Computed properties of Nb8Cd (I4/mmm)

Nb8Cd was built from Nb8Au (I4/mmm; itself a constructed crystal) by replacing Au by Cd.

The geometry is from r2SCAN (our DFT code, 500 eV cutoff) under symmetry constraints. Values from the hybrid HSE06 (our DFT code) and PBEsol (our DFT code) follow a separate relaxation.

Computing times, on virtual CPUs of a shared AMD EPYC server
Method | k-points | One run
r2SCAN (our DFT code) | 9×9×9 | 80 s on 1 CPU
PBEsol (our DFT code) | 9×9×9 | 51 s on 1 CPU
r2SCAN+D3(BJ)-ATM (our DFT code) | 9×9×9 | 79 s on 2 CPUs
HSE06 (our DFT code) | 9×9×9 | 50 s on 16 CPUs
HISS (our DFT code) | 9×9×9 | 93 s on 16 CPUs
One run is the wall time to compute the 9-atom cell from scratch, at fixed geometry with those k-points, plus any analysis of its bands, orbitals and charges, which differs between methods.

r2SCAN: This metal's shear constants change too much with the k-mesh or smearing to give. HSE06 tends to make a metal's bands too wide and its moments too large, so a GGA is often nearer to measurement. The density of states is a broadened average over interpolated bands, and can be 20% or more from the value at the Fermi level itself.

The crystal is tetragonal (I4/mmm). Its primitive cell in extended XYZ format, in Å:
9
Lattice="0 0 -3.3981 4.9213 -4.9213 -1.699 -4.9213 -4.9213 1.699" pbc="T T T"
Nb -1.678 -1.678 -1.699
Nb -3.243 -3.243 0
Nb 1.678 -1.678 -1.699
Nb 3.243 -3.243 -3.398
Nb -1.641 -4.921 -1.699
Nb 1.641 -4.921 -1.699
Nb 0 -6.563 0
Nb 0 -3.28 0
Cd 0 0 0

Property | Method and value
Formation energy (eV/atom) | r2SCAN gives 0.061, HSE06 gives 0.065, PBEsol gives 0.065
Volume per atom (Å³) | r2SCAN gives 18.29, HSE06 gives 18.14, PBEsol gives 17.78
Bulk modulus (GPa) | r2SCAN gives 163, PBEsol gives 172
Density of states at E_F (states/eV per atom) | r2SCAN gives 0.99, HSE06 gives 0.86, PBEsol gives 0.98

It has no band gap in r2SCAN, and the states at the Fermi level are mainly Nb d. It has none in HSE06 or HISS either. The tight-binding model GFN1-xTB disagrees on the bulk modulus, giving 83 GPa. VdW-DF2 in the program VASP disagrees on the volume per atom, giving 19.63 Å³.

At 0 K, PBEsol finds no imaginary vibration at the zone centre. In r2SCAN it is unstable against its elements.